Relaxed structures: P42/mnm SnO2(100) on Pnma LaScO3(001)

3 cells of SnO2(100) on 1 of LaScO3(001), with [01-1] along [100]; the film is strained by +3.5% and −1.1% in the plane and −1.3% along its normal. The learned potential PET-MAD placed the film on the substrate, for up to three pairs of terminations. DFT then relaxed up to 6 Å on each side of the interface, with the rest of the substrate held and the rest of the film rigid, and the same atoms of each slab alone.

The interface (14 La, 90 O, 14 Sc and 24 Sn atoms), relaxed in r2SCAN+rVV10:
142
Lattice="5.7861 0 0 0 8.0829 0 0 0 51.2" pbc="T T F"
O 3.635 0.083 6.52
O 1.977 3.937 6.588
O 0.246 6.12 7.031
La 2.69 6.165 7.431
La 3.037 2.162 7.479
Sc 0.191 4.121 7.505
Sc 5.449 8.001 7.478
O 5.593 2.027 7.76
O 4.074 4.418 8.554
O 4.284 7.495 8.963
O 1.315 7.734 9.004
O 1.11 4.314 9.262
O 2.726 2.021 9.79
La 0.249 2.026 10.343
Sc 2.928 4.052 10.327
La 5.61 6.052 10.265
Sc 2.899 8.072 10.349
O 3.047 6.041 10.91
O 4.588 0.496 11.538
O 4.627 3.619 11.457
O 1.713 0.427 12
O 1.713 3.614 12
O 0.188 6.062 12.593
La 3.147 2.021 13.095
Sc 0 0 13.157
Sc 0 4.041 13.157
La 2.639 6.062 13.219
O 5.598 2.021 13.721
O 4.073 4.469 14.314
O 4.073 7.655 14.314
O 1.18 4.469 14.836
O 1.18 7.655 14.836
O 2.705 2.021 15.429
La 5.532 6.062 15.931
Sc 2.893 0 15.993
Sc 2.893 4.041 15.993
La 0.254 2.021 16.055
O 3.081 6.062 16.557
O 4.606 0.427 17.15
O 4.606 3.614 17.15
O 1.713 0.427 17.673
O 1.713 3.614 17.673
O 0.188 6.062 18.265
Sc 0 0 18.829
La 3.147 2.021 18.767
Sc 0 4.041 18.829
La 2.639 6.062 18.892
O 5.598 2.021 19.393
O 4.073 4.469 19.986
O 4.073 7.655 19.986
O 1.164 4.432 20.513
O 1.191 7.622 20.46
O 2.748 2.037 21.106
Sc 2.855 0.003 21.623
La 5.542 6.04 21.605
La 0.18 2.067 21.734
Sc 2.868 4.054 21.669
O 3.056 6.069 22.163
O 4.545 3.594 22.907
O 4.448 0.397 23.014
O 1.531 0.545 23.122
O 1.59 3.627 23.327
O 5.659 6.047 23.941
La 3.083 2.048 24.302
Sc 0.153 8.072 24.494
La 3.132 6.147 24.55
Sc 0.027 4.067 24.684
O 5.54 1.943 25.322
O 3.973 4.333 25.603
O 1.787 7.589 25.666
O 1.28 4.821 26.172
O 4.884 7.493 26.243
O 2.932 2.016 26.563
Sn 4.755 1.279 27.213
Sn 0.885 6.671 27.22
Sn 2.88 3.939 27.291
O 0.658 0.467 28.133
O 4.639 3.154 28.13
O 2.67 5.87 28.063
O 5.518 5.823 28.64
O 3.606 0.451 28.702
O 1.677 3.186 28.731
Sn 1.886 1.275 29.555
Sn 5.746 3.964 29.606
Sn 3.813 6.674 29.565
O 0.193 2.097 30.502
O 4.025 4.798 30.465
O 2.089 7.477 30.462
O 3.075 2.103 31
O 1.143 4.804 31.014
O 4.998 7.48 31.009
Sn 4.773 1.274 31.913
Sn 2.845 3.968 31.913
Sn 0.916 6.663 31.913
O 0.674 0.431 32.846
O 4.532 3.125 32.846
O 2.603 5.819 32.846
O 3.566 0.43 33.326
O 1.637 3.124 33.326
O 5.495 5.819 33.326
Sn 1.881 1.275 34.259
Sn 5.738 3.97 34.259
Sn 3.81 6.664 34.259
O 0.193 2.116 35.189
O 4.05 4.81 35.189
O 2.122 7.505 35.189
O 3.086 2.117 35.674
O 1.158 4.811 35.674
O 5.015 7.505 35.674
Sn 4.773 1.274 36.604
Sn 2.845 3.968 36.604
Sn 0.916 6.663 36.604
O 0.674 0.431 37.538
O 4.532 3.125 37.538
O 2.603 5.819 37.538
O 3.566 0.43 38.017
O 1.637 3.124 38.017
O 5.495 5.819 38.017
Sn 1.881 1.275 38.95
Sn 5.738 3.97 38.95
Sn 3.81 6.664 38.95
O 0.183 2.104 39.86
O 4.04 4.798 39.86
O 2.112 7.493 39.86
O 3.073 2.099 40.384
O 1.144 4.793 40.384
O 5.001 7.488 40.384
Sn 4.778 1.276 41.29
Sn 2.85 3.97 41.29
Sn 0.921 6.664 41.29
O 0.718 0.465 42.179
O 4.575 3.16 42.179
O 2.647 5.854 42.179
O 3.678 0.506 42.803
O 1.749 3.2 42.803
O 5.607 5.894 42.803
Sn 1.826 1.236 43.677
Sn 5.684 3.931 43.677
Sn 3.755 6.625 43.677
O 0.388 2.248 44.689
O 4.246 4.942 44.689
O 2.317 7.636 44.689

The strained slab of P42/mnm SnO2(100) alone (48 O and 24 Sn atoms), relaxed in r2SCAN+rVV10:
72
Lattice="5.7861 0 0 0 8.0829 0 0 0 32" pbc="T T F"
O 3.259 2.242 6.754
O 1.33 4.936 6.755
O 5.188 7.631 6.754
Sn 4.708 1.237 7.76
Sn 2.78 3.931 7.76
Sn 0.851 6.626 7.759
O 0.783 0.509 8.628
O 4.641 3.203 8.628
O 2.712 5.898 8.628
O 3.611 0.467 9.257
O 1.682 3.161 9.257
O 5.54 5.855 9.257
Sn 1.88 1.272 10.144
Sn 5.738 3.967 10.144
Sn 3.809 6.661 10.144
O 0.174 2.096 11.049
O 4.032 4.79 11.049
O 2.103 7.485 11.049
O 3.071 2.101 11.569
O 1.143 4.795 11.569
O 5 7.489 11.57
Sn 4.77 1.271 12.48
Sn 2.841 3.966 12.48
Sn 0.912 6.66 12.48
O 0.671 0.428 13.414
O 4.528 3.122 13.414
O 2.599 5.817 13.414
O 3.563 0.427 13.893
O 1.634 3.122 13.893
O 5.491 5.816 13.893
Sn 1.878 1.272 14.826
Sn 5.735 3.967 14.826
Sn 3.806 6.661 14.826
O 0.189 2.113 15.756
O 4.047 4.808 15.756
O 2.118 7.502 15.756
O 3.083 2.114 16.241
O 1.154 4.808 16.241
O 5.012 7.502 16.241
Sn 4.77 1.271 17.171
Sn 2.841 3.966 17.171
Sn 0.912 6.66 17.171
O 0.671 0.428 18.105
O 4.528 3.122 18.105
O 2.599 5.817 18.105
O 3.563 0.427 18.585
O 1.634 3.122 18.585
O 5.491 5.816 18.585
Sn 1.878 1.272 19.517
Sn 5.735 3.967 19.517
Sn 3.806 6.661 19.517
O 0.18 2.101 20.428
O 4.037 4.795 20.428
O 2.108 7.49 20.428
O 3.069 2.096 20.951
O 1.14 4.791 20.951
O 4.998 7.485 20.951
Sn 4.775 1.273 21.858
Sn 2.846 3.967 21.858
Sn 0.918 6.661 21.858
O 0.715 0.463 22.746
O 4.572 3.157 22.746
O 2.643 5.851 22.746
O 3.674 0.503 23.37
O 1.746 3.197 23.37
O 5.603 5.892 23.37
Sn 1.823 1.233 24.244
Sn 5.68 3.928 24.244
Sn 3.751 6.622 24.244
O 0.385 2.245 25.256
O 4.242 4.939 25.256
O 2.313 7.633 25.256

The interface (14 La, 90 O, 14 Sc and 24 Sn atoms), relaxed in r2SCAN+rVV10:
142
Lattice="5.7861 0 0 0 8.0829 0 0 0 51.2" pbc="T T F"
O 2.027 0.126 6.599
O 2.025 3.919 6.595
O 0.11 6.065 7.039
La 2.761 6.067 7.338
La 3.05 2.028 7.412
Sc 0.2 4.091 7.495
Sc 0.201 8.038 7.497
O 5.535 2.023 7.638
O 4.121 4.442 8.604
O 4.125 7.679 8.607
O 1.122 4.363 9.231
O 1.125 7.756 9.227
O 2.673 2.022 9.708
La 5.508 6.062 10.182
La 0.252 2.023 10.332
Sc 2.917 4.045 10.267
Sc 2.918 8.081 10.267
O 3.098 6.063 10.827
O 4.594 0.462 11.441
O 4.593 3.58 11.441
O 1.713 0.427 11.942
O 1.713 3.614 11.942
O 0.188 6.062 12.534
La 3.147 2.021 13.036
Sc 0 0 13.098
Sc 0 4.041 13.098
La 2.639 6.062 13.161
O 5.598 2.021 13.663
O 4.073 4.469 14.255
O 4.073 7.655 14.255
O 1.18 4.469 14.778
O 1.18 7.655 14.778
O 2.705 2.021 15.37
Sc 2.893 0 15.935
Sc 2.893 4.041 15.935
La 5.532 6.062 15.872
La 0.254 2.021 15.997
O 3.081 6.062 16.499
O 4.606 0.427 17.091
O 4.606 3.614 17.091
O 1.713 0.427 17.614
O 1.713 3.614 17.614
O 0.188 6.062 18.207
La 3.147 2.021 18.709
Sc 0 0 18.771
Sc 0 4.041 18.771
La 2.639 6.062 18.833
O 5.598 2.021 19.335
O 4.073 4.469 19.927
O 4.073 7.655 19.927
O 1.171 4.458 20.442
O 1.183 7.648 20.417
O 2.727 2.018 21.047
La 5.537 6.07 21.545
Sc 2.872 4.034 21.566
Sc 2.855 8.075 21.614
La 0.193 1.968 21.673
O 3.071 6.056 22.099
O 4.553 3.563 22.795
O 4.459 0.429 23.004
O 1.507 0.511 23.096
O 1.671 3.663 23.269
O 0.17 6.057 23.841
La 3.038 2.01 24.288
Sc 5.733 4.043 24.41
La 2.65 5.932 24.453
Sc 0.065 8.051 24.624
O 0.104 2.043 25.274
O 4.015 4.44 25.511
O 1.758 7.652 25.639
O 4.466 7.253 26.053
O 0.88 4.581 26.205
O 2.795 1.954 26.508
Sn 0.967 2.684 27.138
Sn 4.875 5.391 27.115
Sn 2.871 0.02 27.245
O 5.065 3.512 28.044
O 3.108 6.168 27.989
O 1.115 0.83 28.08
O 2.126 3.515 28.63
O 0.234 6.237 28.555
O 4.077 0.789 28.658
Sn 0.003 0.005 29.538
Sn 3.853 2.702 29.481
Sn 1.931 5.375 29.481
O 5.546 1.877 30.431
O 3.648 4.573 30.394
O 1.729 7.252 30.384
O 2.667 1.866 30.925
O 0.744 4.575 30.932
O 4.604 7.25 30.942
Sn 2.899 0.002 31.838
Sn 0.97 2.696 31.838
Sn 4.828 5.391 31.838
O 1.212 0.845 32.772
O 5.069 3.539 32.772
O 3.141 6.234 32.772
O 4.106 0.846 33.251
O 2.178 3.54 33.251
O 0.249 6.235 33.251
Sn 0.005 0.001 34.184
Sn 3.863 2.695 34.184
Sn 1.934 5.389 34.184
O 5.551 1.854 35.114
O 3.622 4.549 35.114
O 1.693 7.243 35.114
O 2.657 1.854 35.599
O 0.729 4.548 35.599
O 4.586 7.242 35.599
Sn 2.899 0.002 36.529
Sn 0.97 2.696 36.529
Sn 4.828 5.391 36.529
O 1.212 0.845 37.463
O 5.069 3.539 37.463
O 3.141 6.234 37.463
O 4.106 0.846 37.942
O 2.178 3.54 37.942
O 0.249 6.235 37.942
Sn 0.005 0.001 38.875
Sn 3.863 2.695 38.875
Sn 1.934 5.389 38.875
O 5.561 1.866 39.785
O 3.632 4.561 39.785
O 1.703 7.255 39.785
O 2.671 1.871 40.309
O 0.742 4.566 40.309
O 4.6 7.26 40.309
Sn 2.894 0 41.215
Sn 0.965 2.695 41.215
Sn 4.823 5.389 41.215
O 1.168 0.811 42.104
O 5.025 3.505 42.104
O 3.097 6.199 42.104
O 3.994 0.77 42.728
O 2.066 3.464 42.728
O 0.137 6.159 42.728
Sn 0.06 0.04 43.602
Sn 3.918 2.734 43.602
Sn 1.989 5.428 43.602
O 5.355 1.723 44.613
O 3.427 4.417 44.613
O 1.498 7.111 44.613
